Relaxed structures from a DFT study of a vacancy of O at the 180° domain wall on (100) in polar orthorhombic (Pca21) ZrO2

They can include metastable forms and reference structures, such as a clean host or a free molecule. Learned potentials proposed many of the starting structures, and made any amorphous part.

The defect with the wall at one place (O127Zr64), relaxed in r2SCAN+rVV10:
191
Lattice="5.0826 5.0604 0 -5.0826 5.0604 0 0.0006 -0.3005 42.2086" pbc="T T T"
O -1.271 3.91 0.133
O 3.812 3.91 0.133
O -3.85 6.159 0.487
O 1.232 6.158 0.487
Zr -0.186 2.445 1.163
Zr -0.186 7.506 1.163
Zr -2.69 4.801 1.468
Zr 2.393 4.802 1.468
O -1.038 5.906 2.12
O 4.046 5.906 2.12
O 1.116 3.434 2.494
O 1.116 8.494 2.494
O -1.436 3.462 2.764
O -1.436 8.522 2.764
O -3.513 5.838 3.204
O 1.57 5.838 3.204
Zr -0.18 4.808 3.802
Zr -0.18 9.868 3.802
Zr 2.371 2.418 4.108
Zr 2.371 7.478 4.108
O -0.93 1.405 4.703
O -0.929 6.465 4.703
O 1.105 3.781 5.149
O 1.105 8.841 5.149
O -1.436 3.785 5.396
O 3.647 3.785 5.396
O -3.455 6.46 5.868
O 1.627 6.46 5.868
Zr -0.179 2.414 6.442
Zr -0.179 7.474 6.442
Zr -2.717 4.781 6.753
Zr 2.366 4.781 6.753
O -0.906 5.785 7.321
O 4.176 5.785 7.321
O 1.109 3.405 7.8
O 1.109 8.466 7.8
O -1.435 3.404 8.035
O -1.435 8.465 8.035
O -3.453 5.779 8.514
O 1.63 5.779 8.514
Zr -0.173 4.762 9.082
Zr -0.173 9.822 9.082
Zr 2.364 2.399 9.395
Zr 2.364 7.46 9.395
O -0.921 1.371 9.968
O -0.921 6.432 9.967
O 1.101 3.752 10.439
O 1.101 8.813 10.439
O -1.436 3.747 10.689
O 3.646 3.747 10.689
O -3.473 6.424 11.131
O 1.609 6.425 11.131
Zr -0.178 2.366 11.729
Zr -0.178 7.426 11.729
Zr -2.73 4.758 12.034
Zr 2.353 4.758 12.034
O -0.979 5.786 12.641
O 4.103 5.786 12.642
O 1.103 3.393 13.067
O 1.102 8.453 13.068
O -1.434 3.372 13.344
O -1.434 8.432 13.344
O -3.591 5.828 13.711
O 1.493 5.828 13.712
Zr -0.151 4.721 14.375
Zr -0.152 9.781 14.375
Zr 2.357 2.352 14.666
Zr 2.357 7.412 14.668
O -1.33 6.05 15.362
O 3.755 6.051 15.363
O -3.833 3.787 15.7
O 1.25 3.787 15.698
O -1.274 3.572 15.975
O -1.274 8.632 15.975
O 1.302 1.308 16.312
O 1.3 6.367 16.312
Zr -2.381 5.007 17.007
Zr 2.701 5.007 17.007
Zr 0.126 2.639 17.299
Zr 0.127 7.7 17.301
O -1.522 1.536 17.96
O -1.52 6.595 17.961
O -3.672 3.987 18.334
O 1.409 3.987 18.33
O -1.126 3.969 18.604
O 3.956 3.969 18.604
O 0.95 1.574 19.035
O 0.949 6.636 19.039
Zr -2.376 2.603 19.639
Zr 2.705 2.602 19.638
Zr -4.928 4.992 19.948
Zr 0.151 4.994 19.949
O -1.645 5.989 20.54
O 3.441 5.989 20.538
O -3.671 3.609 20.992
O 1.41 3.611 20.983
O -1.127 3.603 21.225
O -1.123 8.659 21.227
O 0.884 0.919 21.717
O 0.881 5.983 21.725
Zr -2.388 4.957 22.281
Zr 2.695 4.955 22.274
Zr 0.139 2.598 22.592
Zr 0.144 7.666 22.595
O -1.679 1.583 23.153
O -1.666 6.651 23.155
O 1.411 3.952 23.632
O -3.675 3.957 23.653
O -1.143 3.951 23.853
O 3.952 3.965 23.856
O 0.857 1.597 24.371
O 0.854 6.648 24.404
Zr -2.396 2.555 24.933
Zr 2.689 2.6 24.911
Zr -4.916 4.944 25.235
Zr 0.127 4.95 25.211
O -1.681 5.942 25.763
O 3.412 5.915 25.776
O -3.667 3.557 26.304
O 1.423 3.658 26.282
O -1.123 3.543 26.474
O -1.112 8.608 26.479
O 0.903 0.899 26.985
Zr -2.339 4.939 27.542
Zr 2.721 4.934 27.545
Zr 0.19 7.637 27.846
Zr 0.177 2.585 27.857
O -1.646 1.579 28.39
O -1.636 6.634 28.399
O -3.633 3.934 28.916
O 1.448 3.925 28.918
O -1.095 3.93 29.125
O 3.995 3.922 29.128
O 0.893 1.559 29.626
O 0.923 6.58 29.557
Zr -2.353 2.547 30.165
Zr 2.729 2.55 30.171
Zr -4.89 4.913 30.49
Zr 0.193 4.908 30.491
O -1.636 5.911 31.034
O 3.439 5.907 31.033
O -3.636 3.525 31.542
O 1.449 3.532 31.551
O -1.088 3.534 31.753
O -1.09 8.596 31.759
O 0.908 5.91 32.243
O 0.907 0.839 32.263
Zr -2.353 4.894 32.806
Zr 2.729 4.895 32.806
Zr 0.189 2.534 33.128
Zr 0.188 7.597 33.128
O -1.633 1.524 33.677
O -1.633 6.582 33.677
O -3.63 3.897 34.18
O 1.452 3.899 34.18
O -1.093 3.892 34.397
O 3.99 3.892 34.399
O 0.909 1.52 34.892
O 0.911 6.577 34.886
Zr -2.352 2.517 35.449
Zr 2.731 2.517 35.45
Zr -4.888 4.881 35.763
Zr 0.194 4.88 35.763
O -1.619 5.893 36.33
O 3.463 5.893 36.33
O -3.631 3.508 36.812
O 1.452 3.508 36.812
O -1.089 3.514 37.051
O -1.089 8.575 37.051
O 0.94 0.826 37.503
O 0.941 5.888 37.502
Zr -2.355 4.877 38.095
Zr 2.727 4.878 38.095
Zr 0.196 2.489 38.402
Zr 0.196 7.549 38.402
O -1.556 1.46 38.997
O -1.556 6.519 38.997
O -3.63 3.835 39.441
O 1.453 3.835 39.441
O -1.099 3.862 39.708
O 3.983 3.862 39.708
O 1.052 1.391 40.083
O 1.052 6.451 40.083
Zr -2.377 2.495 40.735
Zr 2.706 2.494 40.735
Zr -4.881 4.851 41.041
Zr 0.202 4.851 41.04
O -1.217 1.137 41.715
O -1.216 6.198 41.715
O 1.287 3.386 42.07
O 1.287 8.446 42.07

The defect with the wall at one place (O127Zr64), relaxed in r2SCAN+rVV10:
191
Lattice="5.0826 5.0604 0 -5.0826 5.0604 0 0.0006 -0.3005 42.2086" pbc="T T T"
O -1.283 3.891 0.141
O 3.8 3.891 0.141
O -3.856 6.159 0.474
O 1.227 6.159 0.474
Zr -0.172 2.458 1.173
Zr -0.172 7.519 1.173
Zr -2.681 4.828 1.464
Zr 2.402 4.828 1.464
O -1.034 5.932 2.126
O 4.049 5.932 2.126
O 1.12 3.479 2.495
O 1.121 8.539 2.495
O -1.426 3.498 2.77
O -1.426 8.558 2.77
O -3.505 5.892 3.199
O 1.578 5.892 3.199
Zr -0.176 4.863 3.804
Zr 4.907 4.863 3.804
Zr 2.378 2.473 4.112
Zr 2.378 7.533 4.112
O -0.911 1.475 4.704
O -0.912 6.535 4.704
O 1.119 3.855 5.153
O 1.119 8.915 5.152
O -1.427 3.862 5.393
O 3.656 3.862 5.394
O -3.439 6.542 5.877
O 1.644 6.542 5.878
Zr -0.163 2.507 6.442
Zr -0.163 7.568 6.443
Zr -2.697 4.865 6.758
Zr 2.385 4.865 6.759
O -0.88 5.874 7.314
O 4.201 5.876 7.315
O 1.12 3.508 7.811
O 1.121 8.569 7.809
O -1.42 3.504 8.025
O -1.419 8.565 8.026
O -3.41 5.884 8.531
O 1.673 5.882 8.534
Zr -0.16 4.885 9.078
Zr 4.925 4.886 9.077
Zr 2.383 2.521 9.401
Zr 2.387 7.579 9.402
O -0.859 1.529 9.947
O -0.862 6.59 9.944
O -3.957 3.899 10.449
O 1.124 3.901 10.458
O -1.417 3.903 10.655
O 3.661 3.907 10.657
O -3.4 6.599 11.18
O 1.685 6.595 11.188
Zr -0.152 2.543 11.72
Zr -0.153 7.604 11.713
Zr -2.685 4.899 12.038
Zr 2.393 4.891 12.041
O -0.862 0.84 12.585
O -0.849 5.907 12.58
O 1.129 3.536 13.103
O 1.125 8.6 13.083
O -1.403 3.545 13.288
O -1.415 8.591 13.291
O -3.391 5.894 13.818
O 1.695 5.902 13.852
Zr -0.147 4.941 14.372
Zr 4.933 4.895 14.351
Zr 2.371 2.554 14.677
Zr 2.411 7.608 14.653
O -0.858 1.557 15.2
O -0.867 6.646 15.211
O -3.967 3.842 15.726
O 1.122 3.942 15.747
O 3.651 3.948 15.918
O -1.421 3.954 15.912
O 1.638 1.539 16.426
Zr -0.204 2.559 16.982
Zr -0.181 7.623 16.985
Zr -2.721 4.911 17.298
Zr 2.349 4.922 17.286
O -0.907 0.864 17.84
O -0.898 5.918 17.829
O 1.091 3.564 18.356
O 1.091 8.631 18.358
O -1.447 3.568 18.567
O 3.627 3.576 18.57
O 1.614 5.98 18.994
O -3.439 5.939 19.063
Zr 4.893 4.947 19.612
Zr -0.19 4.95 19.605
Zr -2.737 2.587 19.931
Zr 2.345 2.582 19.93
O -0.915 1.58 20.48
O -0.906 6.645 20.478
O -3.991 3.963 20.987
O 1.094 3.971 20.978
O -1.452 3.96 21.201
O 3.633 3.958 21.207
O 1.621 1.592 21.694
O 1.621 6.641 21.675
Zr -0.189 2.604 22.251
Zr -0.188 7.662 22.251
Zr -2.735 4.963 22.567
Zr 2.349 4.96 22.567
O -0.931 0.931 23.135
O -0.931 5.988 23.134
O 1.086 3.606 23.613
O 1.087 8.665 23.614
O -1.45 3.615 23.857
O 3.632 3.615 23.859
O -3.482 5.994 24.306
O 1.599 5.997 24.3
Zr -0.19 4.995 24.898
Zr 4.893 4.995 24.899
Zr -2.742 2.604 25.205
Zr 2.341 2.603 25.206
O -0.989 1.576 25.811
O -0.988 6.637 25.811
O -3.99 3.97 26.239
O 1.093 3.97 26.238
O -1.443 3.989 26.514
O 3.639 3.989 26.515
O 1.484 1.535 26.885
O 1.484 6.595 26.883
Zr -0.16 2.642 27.546
Zr -0.16 7.702 27.546
Zr -2.734 5.01 27.838
Zr 2.349 5.01 27.838
O -1.333 1.309 28.533
O -1.333 6.37 28.533
O 1.242 3.575 28.868
O 1.242 8.635 28.869
O -1.281 3.789 29.149
O 3.802 3.789 29.15
O -3.783 6.052 29.483
O 1.3 6.053 29.483
Zr -2.386 2.353 30.181
Zr -2.386 7.413 30.181
Zr -4.959 4.722 30.471
Zr 0.124 4.722 30.471
O -1.515 5.834 31.137
O 3.567 5.834 31.136
O 1.406 3.375 31.5
O 1.406 8.435 31.5
O -1.13 3.398 31.784
O -1.13 8.458 31.784
O 0.96 0.731 32.2
O 0.96 5.791 32.199
Zr -2.378 4.762 32.816
Zr 2.705 4.762 32.815
Zr 0.155 2.366 33.117
Zr 0.155 7.426 33.117
O -1.622 6.419 33.723
O 3.461 6.419 33.723
O -3.67 3.746 34.153
O 1.412 3.746 34.152
O -1.125 3.75 34.417
O 3.957 3.75 34.417
O 0.916 1.365 34.867
O 0.916 6.426 34.867
Zr -2.385 2.4 35.459
Zr -2.385 7.461 35.458
Zr -4.926 4.763 35.762
Zr 0.157 4.764 35.762
O -1.624 5.799 36.352
O 3.459 5.799 36.352
O -3.664 3.415 36.803
O 1.418 3.415 36.803
O -1.126 3.418 37.068
O -1.126 8.479 37.068
O 0.924 0.746 37.495
O 0.924 5.806 37.495
Zr -2.381 4.8 38.104
Zr 2.701 4.8 38.104
Zr 0.17 2.404 38.405
Zr 0.17 7.464 38.405
O -1.572 1.372 39.021
O -1.572 6.433 39.02
O -3.662 3.766 39.436
O 1.42 3.766 39.436
O -1.126 3.789 39.721
O 3.957 3.789 39.721
O 1.037 1.331 40.081
O 1.037 6.391 40.081
Zr -2.406 2.44 40.75
Zr 2.676 2.44 40.75
Zr -4.915 4.811 41.039
Zr 0.167 4.811 41.039
O -1.227 1.113 41.738
O -1.227 6.173 41.738
O 1.276 3.379 42.07
O 1.276 8.439 42.07

The defect with the wall at one place (O127Zr64), relaxed in r2SCAN+rVV10:
191
Lattice="5.0826 5.0604 0 -5.0826 5.0604 0 0.0006 -0.3005 42.2086" pbc="T T T"
O -1.279 3.909 0.134
O 3.804 3.909 0.134
O -3.858 6.157 0.489
O 1.224 6.157 0.489
Zr -0.195 2.444 1.164
Zr -0.195 7.504 1.164
Zr -2.699 4.8 1.47
Zr 2.384 4.8 1.47
O -1.046 5.905 2.121
O 4.037 5.905 2.121
O 1.107 3.432 2.496
O 1.107 8.492 2.496
O -1.446 3.46 2.765
O -1.446 8.521 2.765
O -3.522 5.836 3.205
O 1.561 5.836 3.205
Zr -0.189 4.806 3.804
Zr -0.19 9.866 3.804
Zr 2.361 2.416 4.11
Zr 2.361 7.476 4.11
O -0.94 1.403 4.704
O -0.939 6.464 4.705
O 1.095 3.779 5.151
O 1.095 8.839 5.151
O -1.446 3.783 5.398
O 3.637 3.783 5.398
O -3.466 6.458 5.869
O 1.617 6.458 5.869
Zr -0.189 2.411 6.444
Zr -0.189 7.472 6.444
Zr -2.728 4.779 6.755
Zr 2.355 4.779 6.755
O -0.917 5.784 7.323
O 4.166 5.783 7.322
O 1.098 3.403 7.802
O 1.098 8.463 7.802
O -1.446 3.402 8.037
O -1.446 8.463 8.037
O -3.464 5.777 8.515
O 1.62 5.777 8.515
Zr -0.185 4.76 9.084
Zr -0.185 9.82 9.084
Zr 2.352 2.398 9.396
Zr 2.352 7.458 9.396
O -0.933 1.369 9.969
O -0.933 6.43 9.969
O 1.089 3.75 10.441
O 1.089 8.81 10.441
O -1.448 3.745 10.69
O 3.634 3.745 10.691
O -3.485 6.422 11.133
O 1.598 6.423 11.134
Zr -0.19 2.364 11.73
Zr -0.191 7.424 11.73
Zr -2.742 4.755 12.036
Zr 2.341 4.756 12.036
O -0.991 5.783 12.642
O 4.093 5.782 12.641
O 1.091 3.391 13.067
O 1.091 8.451 13.07
O -1.447 3.368 13.345
O -1.446 8.429 13.345
O -3.601 5.825 13.714
O 1.481 5.827 13.718
Zr -0.164 4.716 14.376
Zr -0.162 9.778 14.375
Zr 2.346 2.349 14.67
Zr 2.345 7.412 14.672
O -1.337 6.048 15.365
O 3.746 6.05 15.362
O -3.843 3.789 15.703
O 1.239 3.786 15.696
O -1.285 3.57 15.975
O -1.281 8.628 15.975
O 1.298 1.309 16.32
O 1.295 6.373 16.33
Zr -2.386 5.006 17.012
Zr 2.697 5.005 17.006
Zr 0.114 2.636 17.302
Zr 0.116 7.709 17.305
O -1.528 1.525 17.966
O -1.519 6.593 17.971
O -3.687 3.995 18.34
O 1.401 3.989 18.32
O -1.146 3.959 18.601
O 3.948 3.973 18.603
O 0.944 1.593 19.044
O 0.937 6.646 19.075
Zr 2.698 2.625 19.645
Zr -2.386 2.578 19.663
Zr -4.917 4.993 19.947
Zr 0.128 5.002 19.921
O -1.629 6.005 20.533
O 3.452 5.969 20.537
O -3.672 3.605 21.005
O 1.423 3.707 20.983
O -1.123 3.589 21.214
O -1.113 8.655 21.22
O 0.935 0.958 21.685
Zr -2.338 4.975 22.274
Zr 2.718 4.975 22.275
Zr 0.177 2.62 22.579
Zr 0.191 7.67 22.563
O -1.627 1.607 23.128
O -1.616 6.659 23.14
O -3.637 3.962 23.631
O 1.445 3.953 23.636
O -1.097 3.964 23.856
O 3.993 3.955 23.86
O 0.905 1.583 24.343
O 0.934 6.606 24.277
Zr -2.351 2.579 24.892
Zr 2.732 2.582 24.898
Zr -4.891 4.948 25.215
Zr 0.193 4.943 25.216
O -1.632 5.945 25.765
O 3.441 5.941 25.762
O -3.636 3.56 26.265
O 1.449 3.567 26.275
O -1.088 3.566 26.478
O -1.09 8.628 26.485
O 0.905 0.873 26.991
O 0.906 5.944 26.972
Zr -2.352 4.926 27.532
Zr 2.73 4.928 27.532
Zr 0.188 2.569 27.855
Zr 0.186 7.632 27.855
O -1.641 1.564 28.397
O -1.641 6.621 28.399
O -3.63 3.931 28.91
O 1.452 3.933 28.911
O -1.091 3.929 29.115
O 3.992 3.929 29.117
O 0.894 1.558 29.629
O 0.896 6.615 29.624
Zr -2.352 2.55 30.17
Zr 2.73 2.55 30.171
Zr -4.893 4.913 30.493
Zr 0.189 4.913 30.493
O -1.647 5.907 31.036
O 3.436 5.907 31.036
O -3.634 3.532 31.547
O 1.449 3.532 31.548
O -1.09 3.534 31.753
O -1.09 8.594 31.753
O 0.899 0.839 32.264
O 0.899 5.9 32.263
Zr -2.357 4.893 32.809
Zr 2.726 4.894 32.809
Zr 0.186 2.535 33.13
Zr 0.186 7.595 33.13
O -1.639 1.526 33.677
O -1.639 6.586 33.677
O -3.633 3.897 34.184
O 1.449 3.897 34.184
O -1.096 3.893 34.397
O 3.987 3.893 34.398
O 0.903 1.52 34.894
O 0.903 6.58 34.893
Zr -2.356 2.517 35.451
Zr 2.727 2.517 35.451
Zr -4.892 4.88 35.765
Zr 0.19 4.88 35.765
O -1.625 5.891 36.33
O 3.457 5.891 36.33
O -3.635 3.507 36.815
O 1.448 3.507 36.815
O -1.093 3.513 37.051
O -1.093 8.574 37.051
O 0.934 0.825 37.505
O 0.934 5.886 37.505
Zr -2.361 4.877 38.096
Zr 2.722 4.877 38.096
Zr 0.191 2.488 38.404
Zr 0.191 7.549 38.404
O -1.563 1.46 38.997
O -1.563 6.52 38.997
O -3.636 3.836 39.443
O 1.447 3.836 39.443
O -1.105 3.862 39.709
O 3.977 3.862 39.708
O 1.045 1.391 40.085
O 1.045 6.452 40.085
Zr -2.384 2.494 40.736
Zr 2.699 2.494 40.736
Zr -4.887 4.85 41.042
Zr 0.196 4.85 41.042
O -1.224 1.137 41.716
O -1.224 6.197 41.716
O 1.279 3.385 42.072
O 1.279 8.445 42.072

The defect with the wall at one place (O127Zr64), relaxed in r2SCAN+rVV10:
191
Lattice="5.0826 5.0604 0 -5.0826 5.0604 0 0.0006 -0.3005 42.2086" pbc="T T T"
O -1.283 3.902 0.136
O 3.8 3.902 0.136
O -3.86 6.163 0.476
O 1.222 6.163 0.476
Zr -0.178 2.463 1.168
Zr -0.178 7.524 1.168
Zr -2.686 4.83 1.462
Zr 2.396 4.83 1.462
O -1.041 5.937 2.122
O 4.042 5.937 2.122
O 1.113 3.481 2.494
O 1.113 8.541 2.494
O -1.434 3.502 2.767
O -1.434 8.562 2.767
O -3.513 5.893 3.197
O 1.57 5.893 3.197
Zr -0.184 4.867 3.801
Zr 4.898 4.867 3.801
Zr 2.367 2.476 4.108
Zr 2.367 7.536 4.108
O -0.924 1.476 4.702
O -0.924 6.536 4.702
O 1.108 3.856 5.15
O 1.108 8.917 5.15
O -1.438 3.863 5.393
O 3.645 3.862 5.393
O -3.455 6.542 5.872
O 1.628 6.542 5.872
Zr -0.176 2.507 6.44
Zr -0.176 7.568 6.44
Zr -2.713 4.867 6.754
Zr 2.37 4.867 6.754
O -0.902 5.881 7.315
O 4.181 5.88 7.315
O 1.106 3.51 7.804
O 1.106 8.57 7.804
O -1.434 3.508 8.029
O -1.434 8.569 8.029
O -3.437 5.887 8.522
O 1.646 5.887 8.522
Zr -0.176 4.887 9.077
Zr 4.907 4.887 9.077
Zr 2.365 2.519 9.396
Zr 2.365 7.579 9.396
O -0.896 1.518 9.952
O -0.896 6.579 9.952
O -3.977 3.896 10.444
O 1.106 3.897 10.445
O -1.436 3.896 10.669
O 3.646 3.896 10.671
O -3.445 6.585 11.158
O 1.638 6.585 11.159
Zr -0.173 2.538 11.719
Zr -0.173 7.598 11.72
Zr -2.72 4.898 12.033
Zr 2.363 4.898 12.035
O -0.916 0.863 12.602
O -0.917 5.924 12.602
O 1.101 3.543 13.079
O 1.1 8.604 13.079
O -1.437 3.547 13.324
O 3.646 3.548 13.327
O -3.47 5.93 13.772
O 1.612 5.932 13.775
Zr -0.178 4.928 14.365
Zr 4.907 4.928 14.365
Zr 2.353 2.538 14.673
Zr 2.352 7.6 14.673
O -0.978 1.508 15.28
O -0.975 6.569 15.283
O -3.978 3.903 15.703
O 1.106 3.906 15.701
O -1.431 3.926 15.978
O 3.651 3.922 15.982
O 1.498 1.471 16.356
O 1.506 6.535 16.366
Zr -0.158 2.575 17.009
Zr -0.152 7.635 17.014
Zr -2.719 4.948 17.311
Zr 2.369 4.941 17.303
O -1.292 1.222 18.017
O -1.297 6.293 18.024
O 1.245 3.504 18.319
O 1.229 8.582 18.331
O -1.298 3.715 18.61
O 3.797 3.723 18.617
O -3.724 5.982 18.968
O 1.321 5.982 18.964
Zr -2.402 2.278 19.673
Zr -2.375 7.377 19.674
Zr 0.109 4.672 19.89
Zr 0.122 9.743 19.923
O 3.592 5.789 20.613
O -1.39 5.865 20.653
O 1.419 3.424 20.956
O 1.382 8.376 20.962
O -1.138 3.36 21.233
O -1.13 8.439 21.249
O -4.05 5.798 21.618
Zr -2.351 4.726 22.285
Zr 2.705 4.745 22.279
Zr 0.174 7.362 22.524
Zr 0.172 2.338 22.565
O -1.584 6.371 23.181
O 3.502 6.393 23.166
O -3.66 3.691 23.585
O 1.424 3.694 23.605
O -1.112 3.713 23.864
O -1.109 8.762 23.88
O 0.936 1.315 24.31
O 0.963 6.339 24.251
Zr -2.369 2.352 24.892
Zr -2.364 7.42 24.903
Zr -4.916 4.715 25.202
Zr 0.171 4.718 25.209
O -1.621 5.741 25.78
O 3.451 5.737 25.776
O 1.428 8.418 26.247
O 1.431 3.364 26.261
O -1.111 3.36 26.486
O -1.112 8.423 26.497
O -4.183 5.742 26.976
O 0.903 5.752 26.96
Zr -2.367 4.738 27.53
Zr 2.716 4.74 27.534
Zr 0.172 2.369 27.851
Zr 0.17 7.432 27.853
O -1.652 6.431 28.407
O 3.43 6.434 28.405
O -3.651 3.748 28.901
O 1.431 3.75 28.902
O 3.975 3.75 29.122
O -1.108 3.75 29.118
O 0.886 1.381 29.625
O 0.888 6.438 29.621
Zr -2.372 2.39 30.171
Zr -2.373 7.45 30.172
Zr -4.915 4.748 30.492
Zr 0.168 4.747 30.491
O -1.657 5.756 31.039
O 3.425 5.756 31.039
O 1.433 3.387 31.546
O 1.432 8.447 31.545
O -1.111 3.388 31.757
O -1.111 8.448 31.758
O 0.881 0.701 32.263
O 0.881 5.762 32.261
Zr -2.372 4.766 32.81
Zr 2.711 4.766 32.81
Zr 0.171 2.4 33.131
Zr 0.17 7.46 33.13
O -1.658 6.462 33.681
O 3.425 6.462 33.681
O -3.653 3.78 34.181
O 1.429 3.78 34.182
O -1.111 3.777 34.4
O 3.971 3.777 34.4
O 0.892 1.409 34.894
O 0.892 6.469 34.894
Zr -2.376 2.42 35.452
Zr -2.376 7.48 35.452
Zr -4.912 4.778 35.767
Zr 0.171 4.778 35.767
O -1.636 5.803 36.333
O 3.447 5.803 36.333
O -3.65 3.422 36.815
O 1.433 3.422 36.815
O -1.113 3.429 37.056
O -1.113 8.489 37.056
O 0.917 0.748 37.506
O 0.917 5.809 37.506
Zr -2.373 4.81 38.097
Zr 2.71 4.81 38.097
Zr 0.179 2.419 38.405
Zr 0.179 7.48 38.405
O -1.576 1.393 39.008
O -1.576 6.454 39.008
O -3.654 3.785 39.44
O 1.429 3.785 39.44
O -1.118 3.805 39.712
O 3.964 3.805 39.712
O 1.035 1.35 40.085
O 1.035 6.41 40.084
Zr -2.402 2.456 40.743
Zr 2.681 2.456 40.744
Zr -4.91 4.822 41.038
Zr 0.173 4.822 41.038
O -1.228 1.122 41.73
O -1.228 6.183 41.73
O 1.277 3.384 42.07
O 1.277 8.445 42.07

The defect with the wall at one place (O127Zr64), relaxed in r2SCAN+rVV10:
191
Lattice="5.0826 5.0604 0 -5.0826 5.0604 0 0.0006 -0.3005 42.2086" pbc="T T T"
O -1.286 3.892 0.138
O 3.796 3.892 0.138
O -3.861 6.155 0.475
O 1.222 6.155 0.475
Zr -0.179 2.454 1.169
Zr -0.179 7.514 1.169
Zr -2.685 4.822 1.464
Zr 2.398 4.822 1.464
O -1.035 5.923 2.126
O 4.048 5.923 2.127
O 1.121 3.465 2.494
O 1.121 8.525 2.494
O -1.427 3.488 2.769
O -1.427 8.548 2.769
O -3.504 5.877 3.201
O 1.579 5.877 3.201
Zr -0.171 4.845 3.805
Zr -0.171 9.905 3.805
Zr 2.385 2.455 4.113
Zr 2.385 7.515 4.113
O -0.906 1.454 4.707
O -0.906 6.515 4.707
O 1.126 3.833 5.153
O 1.126 8.893 5.153
O -1.417 3.839 5.397
O 3.665 3.839 5.397
O -3.43 6.518 5.88
O 1.653 6.518 5.88
Zr -0.152 2.482 6.446
Zr -0.152 7.542 6.446
Zr -2.685 4.842 6.761
Zr 2.397 4.842 6.761
O -0.868 5.849 7.321
O 4.215 5.849 7.322
O 1.137 3.479 7.812
O 1.137 8.539 7.812
O -1.403 3.477 8.033
O -1.403 8.537 8.033
O -3.397 5.854 8.535
O 1.685 5.853 8.536
Zr -0.139 4.85 9.085
Zr -0.139 9.911 9.085
Zr 2.406 2.486 9.407
Zr 2.406 7.546 9.406
O -0.846 1.489 9.956
O -0.846 6.55 9.955
O -3.935 3.861 10.457
O 1.147 3.861 10.458
O -1.395 3.861 10.671
O 3.688 3.862 10.672
O -3.384 6.552 11.18
O 1.699 6.552 11.181
Zr -0.126 2.499 11.725
Zr -0.126 7.559 11.726
Zr -2.666 4.857 12.047
Zr 2.417 4.858 12.049
O -0.838 0.803 12.597
O -0.837 5.861 12.595
O 1.156 3.492 13.1
O 1.157 8.553 13.097
O -1.383 3.492 13.316
O -1.383 8.554 13.316
O -3.376 5.869 13.816
O 1.708 5.867 13.822
Zr -0.118 4.865 14.369
Zr 4.967 4.866 14.367
Zr 2.423 2.501 14.689
Zr 2.427 7.559 14.691
O -0.835 6.558 15.244
O -0.837 1.492 15.254
O -3.912 3.873 15.727
O 1.17 3.877 15.734
O -1.368 3.873 15.962
O 3.71 3.878 15.967
O -3.384 6.559 16.448
O 1.704 6.559 16.466
Zr -0.104 2.517 17.018
Zr -0.105 7.578 17.012
Zr -2.646 4.88 17.326
Zr 2.44 4.874 17.33
O -0.863 0.86 17.942
O -0.855 5.922 17.92
O 1.176 8.582 18.349
O 1.191 3.514 18.358
O -1.345 3.531 18.618
O -1.35 8.591 18.627
O -3.403 5.886 19.061
O 1.676 5.894 19.105
Zr -0.091 4.927 19.697
Zr 4.982 4.885 19.7
Zr -2.632 2.506 19.919
Zr 2.439 2.509 19.949
O -0.937 6.523 20.625
O -1.04 1.387 20.655
O 1.163 3.821 20.971
O 1.148 8.778 20.98
O -1.361 3.868 21.271
O 3.705 3.868 21.282
O 1.445 1.355 21.535
Zr -0.063 2.493 22.373
Zr 2.362 5.005 22.425
Zr -0.054 7.523 22.373
Zr -2.656 4.917 22.498
O -1.476 1.316 23.241
O -1.465 6.345 23.26
O -3.794 3.655 23.604
O 1.287 3.667 23.571
O -1.242 3.73 23.892
O 3.86 3.711 23.92
O 1.093 6.202 24.023
O 1.073 1.152 24.121
Zr -2.456 2.367 24.89
Zr -2.452 7.437 24.885
Zr 0.087 4.769 25.157
Zr 0.077 9.815 25.168
O -1.622 5.813 25.808
O 3.444 5.809 25.8
O 1.342 3.416 26.205
O 1.344 8.464 26.215
O -1.187 3.409 26.492
O -1.195 8.473 26.52
O 0.888 0.761 26.903
O 0.895 5.839 26.862
Zr -2.432 4.777 27.516
Zr 2.645 4.779 27.521
Zr 0.102 2.4 27.825
Zr 0.101 7.465 27.831
O -1.682 6.441 28.414
O 3.398 6.446 28.407
O -3.719 3.771 28.872
O 1.362 3.771 28.865
O -1.173 3.771 29.118
O 3.909 3.77 29.127
O 0.848 1.392 29.59
O 0.855 6.442 29.578
Zr -2.428 2.409 30.159
Zr -2.43 7.468 30.161
Zr -4.971 4.774 30.477
Zr 0.111 4.772 30.476
O -1.695 5.788 31.037
O 3.386 5.788 31.036
O 1.378 3.414 31.524
O 1.378 8.471 31.524
O -1.162 3.412 31.755
O -1.163 8.473 31.758
O 0.844 0.729 32.243
O 0.843 5.79 32.24
Zr -2.419 4.785 32.802
Zr 2.663 4.787 32.801
Zr 0.125 2.419 33.121
Zr 0.124 7.48 33.121
O -1.692 6.473 33.676
O 3.391 6.474 33.676
O -3.695 3.791 34.169
O 1.388 3.791 34.168
O -1.152 3.79 34.398
O 3.93 3.79 34.399
O 0.858 1.418 34.882
O 0.859 6.477 34.881
Zr -2.411 2.427 35.447
Zr 2.671 2.427 35.447
Zr -4.946 4.789 35.761
Zr 0.137 4.789 35.761
O -1.664 5.815 36.33
O 3.419 5.815 36.33
O -3.68 3.433 36.807
O 1.403 3.433 36.807
O -1.141 3.438 37.056
O -1.141 8.498 37.056
O 0.895 0.757 37.498
O 0.895 5.818 37.498
Zr -2.399 4.816 38.096
Zr 2.684 4.816 38.096
Zr 0.157 2.425 38.403
Zr 0.157 7.485 38.403
O -1.592 1.393 39.006
O -1.592 6.453 39.007
O -3.67 3.782 39.437
O 1.412 3.782 39.437
O -1.135 3.805 39.714
O 3.948 3.805 39.715
O 1.022 1.346 40.08
O 1.022 6.406 40.08
Zr -2.412 2.449 40.744
Zr 2.67 2.449 40.744
Zr -4.918 4.816 41.039
Zr 0.165 4.816 41.039
O -1.235 1.116 41.732
O -1.235 6.177 41.732
O 1.272 3.378 42.069
O 1.272 8.438 42.069
